Relaxed point defects in ZnAlAsS (Pmn21)

Each is one defect in a periodic cell, named by the atoms that it adds and removes. Nearby atoms may have rearranged, and its site needn't be the most stable one. Unless it was free, the lattice is the bulk crystal's, which may come from another functional.

One S vacancy (Al12As12S11Zn12, charge +2), relaxed in r2SCAN+rVV10:
47
Lattice="0 7.7719 -5.5071 0 7.7719 5.5071 11.7666 0 0" pbc="T T T"
S 1.985 8.703 -4.053
S 5.884 8.7 -4.06
S 9.784 8.698 -4.055
Al 5.885 10.659 -2.857
Al 2.018 10.644 -2.789
Al 9.749 10.639 -2.791
Zn 5.887 6.796 -2.659
Zn 1.962 6.801 -2.64
Zn 9.809 6.796 -2.64
As 0 2.866 -1.469
As 11.765 10.574 -1.46
As 3.95 2.869 -1.413
As 7.814 2.867 -1.414
As 7.809 10.649 -1.409
As 3.959 10.65 -1.411
S 0.002 6.829 -1.324
S 3.918 6.847 -1.318
S 7.853 6.844 -1.316
Al 0 4.901 -0.105
Al 3.943 4.896 -0.095
Al 7.828 4.893 -0.095
Al 3.955 12.656 -0.082
Al 7.813 12.655 -0.082
Zn 3.95 1.016 0.088
Zn 7.817 1.013 0.086
Zn 0.001 8.698 0.075
Zn 3.958 8.762 0.051
Zn 7.808 8.76 0.051
Al 0.002 12.246 0.199
Zn 0.001 1.389 0.365
As 9.816 4.848 1.311
As 1.952 4.851 1.309
As 5.885 4.92 1.332
S 1.972 8.728 1.409
S 5.883 8.699 1.435
S 9.795 8.729 1.409
As 2.007 12.706 1.352
As 5.884 12.694 1.352
As 9.762 12.703 1.351
Zn 2.441 6.786 2.53
Zn 9.328 6.787 2.528
Al 2.014 10.646 2.698
Al 9.752 10.645 2.699
Al 5.882 10.651 2.654
Zn 5.882 6.793 2.828
S 3.961 6.856 4.225
S 7.807 6.853 4.223

One S vacancy (Al12As12S11Zn12, charge -2), relaxed in r2SCAN+rVV10:
47
Lattice="0 7.7719 -5.5071 0 7.7719 5.5071 11.7666 0 0" pbc="T T T"
S 1.95 8.642 -4.114
S 5.895 8.731 -4.052
S 9.776 8.756 -4.079
Al 1.954 10.563 -2.9
Al 5.873 10.665 -2.794
Al 9.859 10.69 -2.83
Zn 1.993 6.79 -2.706
Zn 5.914 6.794 -2.669
Zn 9.85 6.804 -2.748
As 3.944 2.842 -1.403
As 11.747 2.83 -1.391
As 7.942 2.963 -1.436
As 0.043 10.637 -1.41
As 3.897 10.632 -1.397
As 7.862 10.705 -1.431
S 0.014 6.82 -1.318
S 3.955 6.846 -1.294
S 7.89 6.857 -1.315
Al 0.277 12.895 -0.36
Al 3.916 4.885 -0.074
Al 7.889 12.747 -0.089
Al 0.014 4.874 -0.045
Al 7.922 4.949 -0.002
Zn 7.861 8.811 0.05
Al 3.948 12.656 -0.022
Zn 3.891 0.945 0.11
Zn 7.839 1.039 0.057
Zn 0.052 8.759 0.095
Zn 3.831 8.759 0.147
As 9.982 12.792 1.138
As 5.89 4.901 1.325
As 1.979 4.901 1.358
S 5.886 8.727 1.44
S 9.795 8.781 1.39
As 1.995 12.609 1.395
As 5.942 12.667 1.357
As 9.867 5.056 1.469
S 1.916 8.577 1.562
Al 9.898 10.771 2.56
Al 1.947 10.567 2.705
Al 5.925 10.657 2.72
Zn 5.8 6.783 2.829
Zn 9.962 6.996 3.105
Zn 1.62 6.314 3.371
S 3.915 6.799 4.225
S 7.714 6.897 4.179
Zn 11.064 8.302 4.822

One S vacancy (Al12As12S11Zn12, charge -3, atomic moments summing to 0.4 μB), loosely relaxed in r2SCAN+rVV10:
47
Lattice="0 7.7719 -5.5071 0 7.7719 5.5071 11.7666 0 0" pbc="T T T"
S 1.975 8.696 -4.085
S 5.901 8.738 -4.054
S 9.818 8.72 -4.103
Al 1.939 10.62 -2.875
Al 9.862 10.642 -2.86
Al 5.881 10.668 -2.788
Zn 1.965 6.792 -2.73
Zn 5.904 6.799 -2.666
Zn 9.842 6.8 -2.744
As 11.757 2.805 -1.382
As 3.902 2.879 -1.423
As 7.903 2.923 -1.437
As 0.022 10.648 -1.4
As 3.901 10.665 -1.398
As 7.872 10.692 -1.424
S 0.01 6.83 -1.311
S 3.937 6.849 -1.299
S 7.87 6.858 -1.308
Al 0.085 13.019 -0.534
Al 0.008 4.866 -0.061
Al 3.881 4.899 -0.053
Al 7.877 12.721 -0.051
Al 7.906 4.922 -0.034
Al 3.907 12.688 -0.02
Zn 3.889 0.983 0.099
Zn 7.888 1.014 0.073
Zn 0.014 8.766 0.102
Zn 3.831 8.776 0.123
Zn 7.908 8.804 0.081
As 9.944 12.739 1.202
As 5.885 4.902 1.322
As 1.881 12.675 1.288
As 1.954 4.971 1.393
As 9.838 5.003 1.423
S 5.883 8.726 1.431
As 5.902 12.665 1.365
S 1.931 8.633 1.538
S 9.811 8.708 1.458
Al 9.884 10.71 2.599
Al 1.909 10.649 2.655
Al 5.895 10.652 2.72
Zn 5.848 6.786 2.829
Zn 10.032 6.692 3.317
Zn 1.648 6.551 3.404
S 3.979 6.83 4.23
S 7.729 6.869 4.212
Zn 11.488 8.138 4.705

One As vacancy (Al12As11S12Zn12, charge +3), relaxed in r2SCAN+rVV10:
47
Lattice="0 7.7719 -5.5071 0 7.7719 5.5071 11.7666 0 0" pbc="T T T"
S 1.936 8.677 -4.079
S 5.881 8.698 -4.055
S 9.823 8.673 -4.083
Al 2.388 10.659 -3.155
Al 9.374 10.655 -3.155
Al 5.88 10.633 -2.811
Zn 5.884 6.775 -2.699
Zn 2.024 6.775 -2.648
Zn 9.743 6.773 -2.648
As 11.765 2.889 -1.455
As 3.924 2.873 -1.409
As 7.839 2.872 -1.409
S 0 6.863 -1.352
As 3.905 10.634 -1.358
As 7.855 10.632 -1.36
S 3.944 6.828 -1.322
S 7.824 6.826 -1.321
Al 0 4.878 -0.128
Al 3.946 4.897 -0.08
Al 7.82 4.894 -0.078
Al 3.961 12.715 -0.101
Al 7.804 12.712 -0.101
Zn 11.763 1.057 0.046
Zn 3.964 0.98 0.059
Zn 7.797 0.978 0.057
Zn 3.962 8.694 0.065
Zn 7.804 8.692 0.065
Al -0.001 13.121 0.255
Zn 11.764 8.257 0.449
As 1.928 4.967 1.329
As 9.84 4.963 1.33
As 2.021 12.653 1.336
As 5.882 12.662 1.334
As 9.745 12.651 1.334
As 5.882 4.884 1.357
S 1.991 8.708 1.437
S 5.882 8.705 1.428
S 9.771 8.705 1.44
Al 1.973 10.643 2.702
Al 5.882 10.643 2.68
Al 9.79 10.642 2.703
Zn 5.883 6.793 2.793
Zn 2.032 6.806 2.877
Zn 9.733 6.801 2.878
S 3.951 6.864 4.182
S 7.813 6.861 4.182
S 11.765 6.891 4.155

One As vacancy (Al12As11S12Zn12, charge -3), loosely relaxed in r2SCAN+rVV10:
47
Lattice="0 7.7719 -5.5071 0 7.7719 5.5071 11.7666 0 0" pbc="T T T"
S 5.884 8.698 -4.065
S 1.941 8.768 -3.977
S 9.826 8.775 -3.969
Zn 1.883 6.719 -2.782
Zn 9.887 6.721 -2.782
Al 5.877 10.652 -2.834
Zn 5.891 6.792 -2.602
Al 1.691 10.707 -2.297
Al 10.068 10.724 -2.28
As 3.888 2.88 -1.407
As 7.878 2.881 -1.402
As 11.764 2.867 -1.398
As 3.971 10.639 -1.401
As 7.783 10.655 -1.398
S 0.005 6.777 -1.324
S 3.882 6.816 -1.299
S 7.892 6.818 -1.29
Zn 11.751 9.242 -1.071
Al 11.762 12.348 -0.658
Al 0.005 4.883 -0.017
Al 3.859 4.885 -0.015
Al 7.909 4.884 -0.01
Al 3.911 12.637 -0.03
Al 7.852 12.645 -0.025
Zn 3.828 0.992 0.116
Zn 7.939 0.996 0.125
Zn 11.764 0.99 0.143
Zn 3.886 8.771 0.113
Zn 7.875 8.781 0.114
As 1.834 12.607 1.196
As 9.927 12.608 1.2
As 5.883 4.919 1.337
S 1.934 8.727 1.388
S 9.83 8.727 1.388
As 5.881 12.687 1.396
As 1.933 4.811 1.461
As 9.841 4.808 1.461
S 5.879 8.694 1.484
Al 1.933 10.636 2.629
Al 9.829 10.635 2.629
Al 5.884 10.643 2.732
Zn 1.896 6.842 2.77
Zn 9.861 6.841 2.77
Zn 5.883 6.777 2.895
S 3.905 6.828 4.224
S 7.859 6.833 4.227
S 11.761 6.888 4.201

One As vacancy (Al12As11S12Zn12, charge -1), relaxed in r2SCAN+rVV10:
47
Lattice="0 7.7719 -5.5071 0 7.7719 5.5071 11.7666 0 0" pbc="T T T"
S 1.992 8.591 -4.11
S 5.91 8.692 -4.056
S 9.931 8.954 -3.827
Zn 1.837 6.575 -2.869
Al 5.95 10.648 -2.837
Zn 9.838 6.885 -2.674
Zn 5.819 6.777 -2.607
Al 1.868 10.327 -2.565
Al 10.068 11.034 -2.41
As 3.856 2.863 -1.428
As 7.845 2.891 -1.388
As 11.741 2.876 -1.411
As 4.012 10.568 -1.418
As 7.869 10.719 -1.375
S 3.794 6.73 -1.297
S 0.045 6.794 -1.324
S 7.826 6.877 -1.301
Zn 0.729 9.039 -0.702
Al 11.426 12.483 -0.436
Al 7.833 4.928 -0.061
Al 3.861 12.596 -0.096
Zn 3.939 0.95 0.045
Al 3.823 4.817 0.033
Al 11.755 4.882 -0.02
Al 7.779 12.728 -0.016
Zn 11.737 1.008 0.126
Zn 3.974 8.692 0.092
Zn 7.885 8.818 0.114
Zn 7.967 1.061 0.195
As 1.739 12.474 1.069
As 5.861 4.915 1.35
S 9.886 8.841 1.321
As 9.782 4.983 1.367
S 1.969 8.637 1.389
As 5.792 12.688 1.372
As 9.761 12.744 1.358
As 1.859 4.685 1.533
S 5.908 8.695 1.482
Al 1.898 10.588 2.616
Zn 9.828 6.974 2.722
Al 5.861 10.652 2.719
Al 9.786 10.677 2.653
Zn 1.877 6.727 2.828
Zn 5.916 6.783 2.889
S 3.898 6.791 4.179
S 7.876 6.913 4.245
S 11.694 6.882 4.196

One As vacancy (Al12As11S12Zn12, charge -2, atomic moments summing to 0.4 μB), loosely relaxed in r2SCAN+rVV10:
47
Lattice="0 7.7719 -5.5071 0 7.7719 5.5071 11.7666 0 0" pbc="T T T"
S 1.997 8.645 -4.088
S 5.916 8.689 -4.053
S 9.895 8.863 -3.885
Zn 1.865 6.629 -2.818
Al 5.951 10.643 -2.822
Zn 9.853 6.828 -2.689
Zn 5.87 6.775 -2.598
Al 1.851 10.448 -2.567
Al 10.2 10.84 -2.224
As 3.859 2.864 -1.433
As 7.851 2.883 -1.39
As 11.755 2.885 -1.402
As 4.002 10.59 -1.417
As 7.878 10.689 -1.382
S 0.034 6.805 -1.322
S 3.84 6.764 -1.307
S 7.863 6.838 -1.261
Zn 0.233 9.253 -0.957
Al 11.522 12.492 -0.458
Al 3.873 12.617 -0.087
Al 3.856 4.845 -0.001
Al 7.903 4.885 -0.003
Al 11.763 4.898 -0.019
Al 7.805 12.687 -0.018
Zn 3.928 0.958 0.057
Zn 11.738 1.01 0.13
Zn 3.891 8.722 0.101
Zn 7.864 8.809 0.123
Zn 7.976 1.032 0.172
As 1.778 12.536 1.118
As 5.883 4.902 1.345
S 1.878 8.7 1.322
As 9.8 12.703 1.334
S 9.836 8.776 1.374
As 5.818 12.687 1.375
As 1.91 4.761 1.481
As 9.848 4.848 1.464
S 5.869 8.693 1.478
Al 1.898 10.597 2.602
Al 5.865 10.647 2.72
Al 9.799 10.651 2.657
Zn 1.868 6.811 2.768
Zn 9.827 6.89 2.751
Zn 5.908 6.774 2.88
S 3.899 6.807 4.175
S 7.864 6.876 4.242
S 11.724 6.907 4.197

One As vacancy (Al12As11S12Zn12, charge -4, atomic moments summing to 0.4 μB), relaxed in r2SCAN+rVV10:
47
Lattice="0 7.7719 -5.5071 0 7.7719 5.5071 11.7666 0 0" pbc="T T T"
S 5.883 8.707 -4.066
S 1.935 8.748 -4.002
S 9.829 8.756 -3.994
Zn 1.881 6.736 -2.764
Zn 9.891 6.74 -2.76
Al 5.88 10.65 -2.777
Zn 5.882 6.787 -2.642
Al 1.49 10.71 -2.378
Al 10.27 10.725 -2.372
As 3.867 10.641 -1.468
As 7.891 10.661 -1.466
As 0.002 2.866 -1.389
As 3.9 2.877 -1.392
As 7.863 2.88 -1.395
S 0.007 6.838 -1.314
S 3.899 6.834 -1.309
S 7.864 6.834 -1.307
Zn 11.751 9.379 -0.793
Al 11.761 12.195 -0.583
Al 0.003 4.927 -0.052
Al 3.868 4.904 -0.025
Al 7.9 4.904 -0.026
Al 3.889 12.604 -0.047
Al 7.877 12.617 -0.044
Zn 11.763 0.947 0.114
Zn 3.832 0.978 0.124
Zn 7.933 0.986 0.128
Zn 3.878 8.809 0.089
Zn 7.883 8.818 0.085
As 1.844 12.616 1.234
As 9.918 12.621 1.24
As 5.885 4.903 1.339
As 1.938 4.834 1.413
As 9.832 4.838 1.41
S 1.977 8.712 1.439
S 9.787 8.716 1.439
As 5.883 12.668 1.359
S 5.881 8.709 1.466
Al 1.944 10.638 2.646
Al 9.825 10.641 2.649
Al 5.88 10.646 2.727
Zn 1.891 6.812 2.794
Zn 9.868 6.814 2.795
Zn 5.883 6.774 2.869
S 3.918 6.812 4.225
S 7.848 6.821 4.225
S 11.762 6.82 4.219

One Zn vacancy (Al12As12S12Zn11, charge -2), relaxed in r2SCAN+rVV10:
47
Lattice="0 7.7719 -5.5071 0 7.7719 5.5071 11.7666 0 0" pbc="T T T"
S 1.983 8.707 -4.076
S 5.885 8.721 -4.074
S 9.788 8.711 -4.078
Al 1.961 10.6 -2.867
Al 9.809 10.602 -2.867
Al 5.884 10.648 -2.808
Zn 1.962 6.839 -2.731
Zn 5.892 6.809 -2.673
Zn 9.817 6.841 -2.733
As 3.911 2.871 -1.437
As 7.857 2.873 -1.436
As 0.001 10.65 -1.43
As 3.913 10.67 -1.411
As 7.855 10.67 -1.411
As 11.765 2.683 -1.304
S 0.003 6.823 -1.325
S 3.931 6.837 -1.31
S 7.845 6.839 -1.307
Al 0.001 4.805 -0.158
Al 3.913 4.885 -0.074
Al 7.858 4.886 -0.073
Al 0.002 12.728 -0.134
Al 3.907 12.691 -0.062
Al 7.863 12.691 -0.062
Zn 3.872 1 0.108
Zn 7.896 1.002 0.109
Zn 0 8.755 0.054
Zn 3.902 8.77 0.072
Zn 7.866 8.773 0.073
As 1.949 4.892 1.319
As 5.885 4.893 1.332
As 9.821 4.894 1.32
As 1.945 12.67 1.335
As 5.885 12.693 1.335
As 9.825 12.672 1.335
S 1.959 8.711 1.433
S 5.884 8.712 1.437
S 9.809 8.71 1.434
Al 1.867 10.66 2.722
Al 5.885 10.663 2.685
Al 9.9 10.662 2.72
Zn 1.869 6.766 2.833
Zn 5.883 6.777 2.836
Zn 9.898 6.766 2.838
S 3.914 6.845 4.177
S 7.855 6.845 4.177
S 0.003 6.888 4.208

One Al vacancy (Al11As12S12Zn12, charge -3), relaxed in r2SCAN+rVV10:
47
Lattice="0 7.7719 -5.5071 0 7.7719 5.5071 11.7666 0 0" pbc="T T T"
S 1.964 8.723 -4.067
S 5.882 8.705 -4.051
S 9.8 8.727 -4.068
Al 1.95 10.75 -2.89
Al 9.816 10.754 -2.892
Al 5.882 10.661 -2.803
Zn 1.843 6.811 -2.64
Zn 5.878 6.772 -2.633
Zn 9.914 6.815 -2.644
As 3.901 2.883 -1.423
As 7.863 2.889 -1.424
As 3.903 10.637 -1.414
As 7.861 10.641 -1.416
As 11.765 10.663 -1.418
As -0.001 3.075 -1.298
S 3.91 6.815 -1.3
S 7.849 6.82 -1.304
S 11.761 6.825 -1.295
Al 0 12.677 -0.071
Al 3.902 12.657 -0.055
Al 7.861 12.659 -0.055
Zn 0.001 1.067 -0.036
Al 3.81 4.876 0.023
Al 7.956 4.884 0.021
Zn 11.762 8.707 -0.009
Zn 3.894 1 0.075
Zn 7.871 1.006 0.073
Zn 3.888 8.737 0.079
Zn 7.878 8.741 0.078
As 1.717 4.874 1.17
As 10.049 4.881 1.171
As 5.884 4.884 1.315
As 5.881 12.669 1.344
S 1.957 8.687 1.441
S 5.884 8.7 1.45
S 9.806 8.688 1.445
As 1.958 12.671 1.363
As 9.807 12.675 1.361
Zn 1.957 6.637 2.744
Zn 9.803 6.639 2.748
Al 1.85 10.613 2.73
Al 5.882 10.644 2.713
Al 9.914 10.618 2.73
Zn 5.883 6.748 2.834
S 0.001 6.832 4.191
S 3.925 6.825 4.203
S 7.839 6.827 4.203

One Al vacancy (Al11As12S12Zn12, charge -2, atomic moments summing to 0.5 μB), loosely relaxed in r2SCAN+rVV10:
47
Lattice="0 7.7719 -5.5071 0 7.7719 5.5071 11.7666 0 0" pbc="T T T"
S 1.957 8.685 -4.077
S 5.878 8.697 -4.069
S 9.806 8.701 -4.061
Al 1.92 10.659 -2.869
Al 9.808 10.707 -2.882
Al 5.882 10.65 -2.823
Zn 1.835 6.797 -2.628
Zn 5.892 6.778 -2.647
Zn 9.934 6.799 -2.622
As 3.919 2.861 -1.437
As 7.856 2.88 -1.421
As 7.849 10.645 -1.418
As 3.902 10.655 -1.433
As 11.747 10.655 -1.415
As 0.024 3.065 -1.256
S 0.008 6.806 -1.254
S 3.916 6.839 -1.321
S 7.859 6.834 -1.304
Al 3.862 4.883 -0.076
Al 3.898 12.665 -0.059
Al 7.864 12.664 -0.06
Al 11.763 12.669 -0.065
Zn 11.761 1.041 -0.016
Al 7.931 4.891 -0.029
Zn 11.757 8.706 -0.001
Zn 3.892 0.984 0.069
Zn 7.873 0.996 0.08
Zn 3.889 8.757 0.075
Zn 7.884 8.756 0.087
As 1.824 4.847 1.221
As 9.987 4.874 1.213
As 5.877 4.894 1.319
As 5.882 12.678 1.332
S 1.947 8.712 1.444
S 5.882 8.704 1.437
As 1.954 12.676 1.361
As 9.81 12.679 1.364
S 9.819 8.719 1.462
Al 1.872 10.64 2.738
Al 5.892 10.648 2.687
Zn 1.905 6.711 2.751
Zn 9.804 6.686 2.757
Zn 5.878 6.768 2.831
Al 9.908 10.653 2.755
S 3.896 6.818 4.171
S 7.836 6.832 4.195
S 11.754 6.827 4.19

One interstitial S atom (Al12As12S13Zn12, charge -2), loosely relaxed in r2SCAN+rVV10:
49
Lattice="0 7.7719 -5.5071 0 7.7719 5.5071 11.7666 0 0" pbc="T T T"
S 5.646 8.561 -4.098
S 2.049 8.753 -4.072
S 10.61 8.567 -3.548
Al 6.249 10.56 -3.039
Al 9.86 10.602 -2.809
Zn 1.961 6.843 -2.681
Al 2.058 10.641 -2.748
Zn 5.901 6.75 -2.606
Zn 9.788 6.733 -2.542
As 7.65 2.95 -1.789
As 3.882 2.899 -1.493
As 4.12 10.657 -1.51
As 11.676 2.9 -1.41
As 0.079 10.747 -1.354
S 3.91 6.841 -1.299
As 7.923 10.675 -1.256
S 7.84 6.739 -1.244
S 0.104 6.773 -1.201
Zn 7.342 1.009 -0.32
Al 3.893 12.681 -0.19
Al 3.94 4.891 -0.088
Zn 3.844 1.003 -0.002
Al 0.039 4.881 0.027
Zn 0.024 8.787 0.023
Zn 3.89 8.819 0.006
Al 0.035 12.74 -0.033
Al 7.845 12.708 -0.02
Zn 0.054 1.022 0.083
Al 7.927 4.578 0.057
Zn 7.823 8.697 0.06
S 8.239 2.459 1.132
As 5.801 12.795 1.239
As 5.873 4.914 1.312
As 1.999 12.726 1.339
As 9.828 12.749 1.349
As 2.023 4.848 1.358
S 1.958 8.749 1.427
S 5.825 8.674 1.379
S 9.829 8.742 1.396
As 9.915 5.022 1.453
Al 5.716 10.715 2.417
Al 9.753 10.682 2.6
Zn 1.945 6.795 2.747
Al 1.878 10.694 2.678
Zn 5.856 6.775 2.784
Zn 9.899 6.913 2.84
S 7.855 6.82 4.124
S 3.878 6.871 4.106
S 0.066 6.896 4.207

One interstitial S atom (Al12As12S13Zn12, charge -1, atomic moments summing to 0.6 μB), relaxed in r2SCAN+rVV10:
49
Lattice="0 7.7719 -5.5071 0 7.7719 5.5071 11.7666 0 0" pbc="T T T"
S 5.615 8.532 -4.036
S 1.989 8.722 -4.037
S 10.147 8.513 -3.942
Al 6.031 10.63 -3.005
Al 9.823 10.592 -2.961
Al 2.013 10.642 -2.766
Zn 2.001 6.784 -2.709
Zn 5.9 6.719 -2.6
Zn 9.917 6.721 -2.575
As 7.815 3.003 -1.647
As 4.044 10.66 -1.479
As 0.005 2.872 -1.39
As 3.922 2.889 -1.424
As 0.003 10.66 -1.441
As 7.9 10.674 -1.378
S 0.117 6.817 -1.27
S 3.911 6.838 -1.307
S 7.885 6.831 -1.299
Al 3.918 4.92 -0.068
Al 0.031 12.664 -0.092
Al 3.933 12.665 -0.126
Zn 7.509 0.843 -0.046
Zn 3.819 0.978 0.043
Al 0.056 4.905 -0.037
Al 7.878 4.861 0.033
Zn 0.041 8.782 0.043
Zn 3.932 8.799 0.022
Zn 7.867 8.758 0.046
Al 7.88 12.676 -0.046
Zn 0.092 0.965 0.102
S 7.945 2.704 1.087
As 5.816 5.03 1.346
As 1.991 12.669 1.316
As 5.877 12.711 1.294
As 9.856 12.689 1.339
As 1.999 4.855 1.356
As 9.932 5.041 1.387
S 1.99 8.725 1.423
S 5.883 8.726 1.399
S 9.844 8.729 1.405
Al 5.805 10.677 2.576
Al 9.873 10.653 2.628
Al 1.955 10.661 2.684
Zn 1.977 6.78 2.766
Zn 5.828 6.86 2.828
Zn 9.93 6.888 2.847
S 7.863 6.822 4.135
S 0.088 6.851 4.195
S 3.886 6.857 4.169

One interstitial As atom (Al12As13S12Zn12, charge +1), loosely relaxed in r2SCAN+rVV10:
49
Lattice="0 7.7719 -5.5071 0 7.7719 5.5071 11.7666 0 0" pbc="T T T"
S 9.807 8.626 -4.056
S 1.96 8.646 -4.049
S 5.84 8.755 -3.931
Al 9.882 10.53 -2.789
Al 1.997 10.576 -2.794
Al 5.858 10.729 -2.781
Zn 1.998 6.763 -2.637
Zn 5.909 6.781 -2.634
Zn 9.841 6.776 -2.6
As 0.021 2.761 -1.453
As 7.861 10.767 -1.465
As 0.068 10.526 -1.355
As 3.93 10.666 -1.364
As 3.977 2.812 -1.347
As 7.885 2.943 -1.335
S 0.041 6.783 -1.282
S 3.949 6.838 -1.289
S 7.877 6.898 -1.276
Al 0.172 4.799 -0.154
Al 3.986 4.877 -0.09
Al 7.864 12.755 -0.054
Al 7.866 4.994 -0.013
Zn 7.741 8.884 -0.014
Al 0.117 12.514 0.045
Al 3.945 12.648 0.013
Zn 11.759 0.938 0.106
Zn 0.089 8.652 0.128
Zn 3.954 8.759 0.076
Zn 3.945 0.952 0.15
Zn 7.761 1.145 0.258
As 9.973 4.697 1.233
As 2.043 4.798 1.328
S 9.726 8.923 1.302
As 9.845 12.749 1.349
As 5.904 4.96 1.363
As 5.928 12.669 1.394
S 2.021 8.633 1.463
S 5.891 8.748 1.456
As 2.034 12.591 1.472
Al 2.041 10.547 2.741
Al 5.91 10.666 2.744
Al 9.804 10.766 2.692
Zn 2.089 6.69 2.752
Zn 5.657 6.835 2.815
Zn 8.97 7.632 2.947
As 10.123 5.698 3.447
S 0.301 6.678 4.278
S 3.842 6.814 4.274
S 7.334 7.027 4.436

One interstitial As atom (Al12As13S12Zn12, charge +3), loosely relaxed in r2SCAN+rVV10:
49
Lattice="0 7.7719 -5.5071 0 7.7719 5.5071 11.7666 0 0" pbc="T T T"
S 5.831 8.744 -4.071
S 9.851 8.734 -4.08
S 1.966 8.673 -4.041
Al 1.962 10.623 -2.847
Zn 5.792 6.812 -2.71
Zn 9.889 6.809 -2.715
Al 9.995 10.569 -2.661
Zn 1.954 6.792 -2.609
Al 5.69 10.579 -2.649
As 7.842 2.953 -1.452
S 7.842 7.058 -1.471
As 0.024 2.817 -1.418
As 3.894 2.821 -1.421
As 7.845 10.718 -1.388
S 3.933 6.836 -1.271
S 11.745 6.829 -1.27
As 0.115 10.641 -1.293
As 3.802 10.649 -1.285
Al 7.85 5.179 -0.343
Al 0.06 4.834 -0.142
Al 3.856 4.838 -0.144
Zn 7.838 0.92 0.036
Al 0.027 12.708 -0.023
Al 3.89 12.717 -0.019
Al 7.843 12.751 -0.006
Zn 0.06 0.946 0.068
Zn 3.866 0.952 0.067
Zn 0.024 8.708 0.138
Zn 3.897 8.711 0.141
Zn 7.847 8.773 0.127
As 5.893 4.95 1.335
As 9.795 4.941 1.343
As 5.87 12.69 1.349
As 9.816 12.683 1.349
As 7.833 3.262 1.361
As 1.956 4.895 1.367
S 5.901 8.716 1.439
S 9.792 8.712 1.439
As 1.957 12.711 1.397
S 1.959 8.67 1.473
Al 1.958 10.641 2.653
Al 5.815 10.666 2.676
Al 9.871 10.66 2.677
Zn 1.963 6.783 2.855
Zn 5.895 6.856 2.883
Zn 9.797 6.851 2.884
S 3.936 6.826 4.178
S 11.757 6.822 4.179
S 7.845 6.857 4.187

One interstitial As atom (Al12As13S12Zn12, charge -1), loosely relaxed in r2SCAN+rVV10:
49
Lattice="0 7.7719 -5.5071 0 7.7719 5.5071 11.7666 0 0" pbc="T T T"
S 1.9 8.686 -4.061
S 5.799 8.696 -4.061
S 9.743 8.654 -4.072
Al 9.756 10.622 -2.894
Al 1.938 10.691 -2.916
Al 5.82 10.69 -2.902
Zn 5.817 6.725 -2.762
Zn 1.939 6.725 -2.744
Zn 9.766 6.711 -2.735
As 3.883 10.647 -1.486
As 7.774 10.666 -1.515
As 11.75 10.696 -1.548
As 3.842 2.879 -1.355
S 3.894 6.843 -1.378
S 7.763 6.765 -1.434
S 11.756 6.771 -1.412
As 11.727 2.919 -1.3
As 7.764 2.954 -1.273
Zn 0.406 8.758 -0.275
Zn 7.693 8.719 -0.181
Al 3.878 4.943 -0.088
Al 3.846 12.618 -0.088
Al 11.737 4.945 -0.001
Al 7.763 4.967 0.007
Zn 4.063 8.774 -0.003
Al 7.747 12.541 0.026
Al 11.704 12.598 -0.037
Zn 3.846 0.981 0.1
Zn 7.762 0.992 0.101
Zn 11.709 0.962 0.08
As 1.951 4.99 1.344
As 1.909 12.585 1.334
As 9.753 4.922 1.371
As 5.793 4.994 1.365
S 2.257 8.723 1.409
As 9.745 12.544 1.366
As 5.767 12.555 1.362
S 5.838 8.701 1.49
S 11.159 8.727 1.669
As 8.943 8.558 1.777
Al 1.887 10.586 2.709
Zn 1.829 6.868 2.828
Al 5.827 10.605 2.784
Al 9.748 10.565 2.788
Zn 5.772 6.809 2.921
Zn 9.584 6.627 3.049
S 3.804 6.829 4.253
S 11.674 6.774 4.274
S 7.635 6.734 4.401

One interstitial As atom (Al12As13S12Zn12, charge -3), relaxed in r2SCAN+rVV10:
49
Lattice="0 7.7719 -5.5071 0 7.7719 5.5071 11.7666 0 0" pbc="T T T"
S 10.425 8.798 -4.47
S 5.102 8.776 -4.108
S 1.885 8.72 -4.024
As 7.77 8.574 -3.266
Al 9.625 10.274 -2.807
Al 1.951 10.622 -2.752
Al 5.991 10.363 -2.741
Zn 1.925 6.812 -2.629
Zn 5.922 7.027 -2.622
Zn 9.666 7.118 -2.647
As 0.08 3.016 -1.616
As 3.878 2.976 -1.559
As 7.87 2.873 -1.436
As 11.686 10.637 -1.406
S 11.721 6.859 -1.255
As 3.948 10.684 -1.349
S 3.9 6.838 -1.231
As 7.838 10.858 -1.135
S 7.793 6.665 -0.879
Zn 0.386 1.072 -0.311
Zn 3.58 1.073 -0.175
Al 11.715 4.874 -0.068
Al 3.987 12.74 -0.066
Al 11.707 12.714 -0.111
Zn 8.29 0.978 -0.035
Al 3.971 4.866 -0.04
Zn 0.014 8.792 0.106
Zn 3.911 8.789 0.1
Zn 7.845 8.788 0.112
Al 7.856 12.862 0.107
Al 7.839 4.73 0.154
As 1.959 12.826 1.221
As 1.959 4.806 1.287
As 9.849 12.88 1.435
As 5.843 4.706 1.484
As 9.847 4.67 1.454
S 1.968 8.725 1.454
S 5.857 8.71 1.491
S 9.835 8.72 1.484
As 5.867 12.821 1.459
Al 1.993 10.798 2.489
Al 9.793 10.745 2.621
Zn 2.005 6.7 2.72
Zn 9.806 6.693 2.737
Al 5.917 10.692 2.663
Zn 5.923 6.726 2.789
S 0.064 6.807 4.036
S 3.911 6.843 4.095
S 7.889 6.852 4.128
